Relaxed structures from a DFT study of these cases:
- MoCl5 adsorbed on a full inhibitor layer of methanethiol (bound by MeSH + OH* → CH3S* + H2O; 4.5 per nm²) on amorphous Al2O3 with 7.2 OH per nm²
- the reaction [CH3S]* + MoCl5 → Cl* + [CH3S]MoCl4 at a full inhibitor layer of methanethiol (bound by MeSH + OH* → CH3S* + H2O; 4.5 per nm²) on amorphous Al2O3 with 7.2 OH per nm²
- the reaction MoCl5 → MoCl4* + Cl* at a full inhibitor layer of methanethiol (bound by MeSH + OH* → CH3S* + H2O; 4.5 per nm²) on amorphous Al2O3 with 7.2 OH per nm²
- the reaction O-H* + MoCl5 → O-MoCl4* + HCl at a full inhibitor layer of methanethiol (bound by MeSH + OH* → CH3S* + H2O; 4.5 per nm²) on amorphous Al2O3 with 7.2 OH per nm²
- MoCl5 adsorbed on a full inhibitor layer of methanethiol (bound by MeSH + OH* → CH3S* + H2O; 4.5 per nm²), less one molecule per cell, on amorphous Al2O3 with 7.2 OH per nm²
- the reaction [CH3S]* + MoCl5 → Cl* + [CH3S]MoCl4 at a full inhibitor layer of methanethiol (bound by MeSH + OH* → CH3S* + H2O; 4.5 per nm²), less one molecule per cell, on amorphous Al2O3 with 7.2 OH per nm²
- the reaction O-H* + MoCl5 → O-MoCl4* + HCl at a full inhibitor layer of methanethiol (bound by MeSH + OH* → CH3S* + H2O; 4.5 per nm²), less one molecule per cell, on amorphous Al2O3 with 7.2 OH per nm²

They can include metastable forms and reference structures, such as a clean host or a free molecule. Learned potentials proposed many of the starting structures, and made any amorphous part.

A slab (Al36C4Cl5H22MoO57S4, net moment 1 μB), relaxed in r2SCAN+rVV10 with the first 52 atoms held:
129
Lattice="10.3634 0 0 -0.0736 10.699 0 0 0 27.5" pbc="T T F"
H 0.559 4.656 6
H 9.607 0.713 6.199
H 5.632 10.403 6.731
O 0.467 5.129 6.829
O 9.748 10.666 6.761
H 9.216 6.821 7.071
O 5.081 10.394 7.52
H 5.85 3.325 7.611
H 1.074 0.032 7.696
O 8.667 6.339 7.703
O 9.895 2.857 7.856
O 7.309 9.059 7.923
O 7.394 1.112 8.008
O 5.21 2.731 8.013
O 2.407 3.369 8.13
Al 9.449 4.684 8.081
Al 1.776 5.05 8.104
O 2.843 6.349 8.106
Al 8.641 10.293 8.097
O 1.708 0.529 8.281
Al 1.059 2.227 8.485
Al 5.694 1.061 8.626
O 7.882 4.029 8.639
O 9.609 8.793 8.656
Al 8.473 2.212 8.85
Al 5.698 9.097 8.78
Al 8.071 7.672 8.858
O 3.776 9.044 9.201
Al 3.864 3.176 9.336
O 0.419 4.942 9.326
O 9.387 0.712 9.424
Al 3.141 7.388 9.432
O 4.031 1.361 9.509
O 6.329 7.542 9.528
Al 2.936 10.63 9.5
O 5.972 10.427 9.972
Al 6.879 4.149 10.114
O 0.801 2.328 10.245
O 5.134 4.168 10.174
Al 10.305 8.272 10.16
O 1.593 7.613 10.329
O 9.011 7.104 10.36
O 7.605 2.534 10.503
O 2.728 4.054 10.619
Al 0.226 0.58 10.739
O 4.096 6.629 10.674
Al 0.954 4.024 10.781
O 1.936 10.629 10.955
O 7.274 5.504 11.122
Al 5.875 6.843 11.183
O 9.971 9.604 11.252
Al 4.009 4.947 11.604
Al 8.887 5.917 11.687
Al 5.908 10.108 11.654
O 10.031 4.523 11.915
Al 2 7.237 12.043
Al 8.058 1.862 12.085
O 9.754 1.301 12.235
O 6.419 8.461 12.207
O 6.884 0.619 12.568
O 2.483 5.638 12.566
O 5.221 6.002 12.636
O 4.446 10.519 12.632
O 4.558 3.569 12.734
O 0.34 7.465 12.692
Al 2.582 10.43 12.684
Al 10.121 9.136 12.902
O 2.771 8.538 12.972
O 7.714 3.178 13.183
O 2.35 1.434 13.339
O 8.63 5.989 13.443
O 0.918 10.228 13.549
Al 0.422 1.222 13.74
Al 3.548 2.608 13.831
Al 6.066 3.437 13.769
Al 9.506 4.378 13.812
Al 7.116 8.457 13.915
Al 5.603 0.394 13.988
O 8.866 8.644 13.992
O 0.246 2.941 14.304
Al 2.231 5.307 14.307
Al 5.15 6.17 14.355
Al 9.906 6.98 14.407
O 5.156 1.989 14.492
O 0.52 5.476 14.492
H 1.147 3.28 14.641
Al 2.724 8.206 14.728
O 2.657 3.726 14.791
O 6.721 10.018 14.781
O 6.004 4.734 14.936
O 3.447 6.569 14.876
O 6.443 7.203 14.892
O 9.495 0.929 15.035
O 1.018 7.991 15.271
O 8.591 4.139 15.401
Al 7.495 5.588 15.693
S 3.812 9.89 15.718
Al 8.105 10.667 15.731
Al 9.149 2.55 15.948
O 8.934 6.709 15.909
H 1.601 0.029 15.997
H 0.763 8.246 16.169
H 2.841 1.236 16.448
O 7.605 1.572 16.352
C 2.557 0.185 16.495
H 8.792 7.484 16.494
H 6.93 1.738 17.023
S 8.975 9.399 17.339
H 2.417 10.59 17.539
S 0.021 3.085 17.72
Cl 6.736 5.781 17.728
Cl 3.93 3.702 17.865
H 0.314 0.698 18.184
H 6.773 8.849 18.221
Cl 5.216 0.786 18.412
C 7.713 9.192 18.646
C 0.372 1.623 18.75
H 1.374 1.739 19.165
H 7.574 10.133 19.174
H 8.09 8.431 19.325
H 10.019 1.565 19.572
Mo 4.981 2.818 19.627
S 7.232 2.76 19.571
H 7.753 5.059 20.019
H 9.098 3.939 20.347
C 8.029 4.111 20.473
Cl 4.906 4.736 20.866
Cl 4.05 1.62 21.301
H 7.74 4.072 21.52

A slab (Al36C3ClH19O57S3), relaxed in r2SCAN+rVV10 with the first 52 atoms held:
119
Lattice="10.3634 0 0 -0.0736 10.699 0 0 0 27.5" pbc="T T F"
H 0.559 4.656 6
H 9.607 0.713 6.199
H 5.632 10.403 6.731
O 0.467 5.129 6.829
O 9.748 10.666 6.761
H 9.216 6.821 7.071
O 5.081 10.394 7.52
H 5.85 3.325 7.611
H 1.074 0.032 7.696
O 8.667 6.339 7.703
O 9.895 2.857 7.856
O 7.309 9.059 7.923
O 7.394 1.112 8.008
O 5.21 2.731 8.013
O 2.407 3.369 8.13
Al 9.449 4.684 8.081
Al 1.776 5.05 8.104
O 2.843 6.349 8.106
Al 8.641 10.293 8.097
O 1.708 0.529 8.281
Al 1.059 2.227 8.485
Al 5.694 1.061 8.626
O 7.882 4.029 8.639
O 9.609 8.793 8.656
Al 8.473 2.212 8.85
Al 5.698 9.097 8.78
Al 8.071 7.672 8.858
O 3.776 9.044 9.201
Al 3.864 3.176 9.336
O 0.419 4.942 9.326
O 9.387 0.712 9.424
Al 3.141 7.388 9.432
O 4.031 1.361 9.509
O 6.329 7.542 9.528
Al 2.936 10.63 9.5
O 5.972 10.427 9.972
Al 6.879 4.149 10.114
O 0.801 2.328 10.245
O 5.134 4.168 10.174
Al 10.305 8.272 10.16
O 1.593 7.613 10.329
O 9.011 7.104 10.36
O 7.605 2.534 10.503
O 2.728 4.054 10.619
Al 0.226 0.58 10.739
O 4.096 6.629 10.674
Al 0.954 4.024 10.781
O 1.936 10.629 10.955
O 7.274 5.504 11.122
Al 5.875 6.843 11.183
O 9.971 9.604 11.252
Al 4.009 4.947 11.604
Al 8.887 5.919 11.69
Al 5.904 10.101 11.652
O 10.035 4.519 11.921
Al 1.994 7.238 12.048
Al 8.056 1.86 12.083
O 9.757 1.309 12.225
O 6.413 8.459 12.216
O 6.876 0.621 12.559
O 2.481 5.638 12.567
O 5.222 6.003 12.64
O 4.439 10.517 12.629
O 4.549 3.572 12.736
O 0.334 7.463 12.694
Al 2.575 10.423 12.683
Al 10.104 9.129 12.904
O 2.77 8.535 12.984
O 7.706 3.178 13.173
O 2.341 1.428 13.334
O 8.626 5.986 13.442
O 0.914 10.215 13.545
Al 0.409 1.203 13.733
Al 3.537 2.605 13.823
Al 6.063 3.441 13.761
Al 9.51 4.382 13.806
Al 7.098 8.46 13.938
Al 5.6 0.404 13.968
O 8.85 8.623 13.988
Al 2.224 5.311 14.308
O 0.246 2.917 14.352
Al 5.155 6.176 14.36
Al 9.88 6.978 14.417
O 5.147 1.993 14.489
O 0.511 5.479 14.494
H 1.175 3.266 14.645
Al 2.721 8.204 14.74
O 2.626 3.714 14.778
O 6.699 10.035 14.782
O 6.013 4.737 14.929
O 3.444 6.564 14.881
O 6.408 7.229 14.939
O 9.441 0.896 14.966
O 1.01 7.983 15.281
O 8.616 4.128 15.386
Al 8.135 0.013 15.747
Al 7.506 5.519 15.748
S 3.794 9.894 15.751
Al 9.237 2.543 15.888
O 8.899 6.716 15.932
H 1.576 0.043 16.014
H 0.79 8.159 16.204
O 7.619 1.661 16.327
H 2.812 1.258 16.428
C 2.532 0.209 16.507
H 8.743 7.503 16.499
H 6.958 1.977 16.948
H 6.36 8.568 17.364
S 8.65 9.434 17.457
S 0.226 2.574 17.637
H 2.372 10.65 17.559
Cl 6.821 5.378 17.797
C 6.996 9 18.133
H 6.528 9.883 18.564
H 8.603 3.217 18.906
H 7.157 8.257 18.911
H 8.918 1.456 19.014
C 9.368 2.447 18.996
H 9.909 2.606 19.927
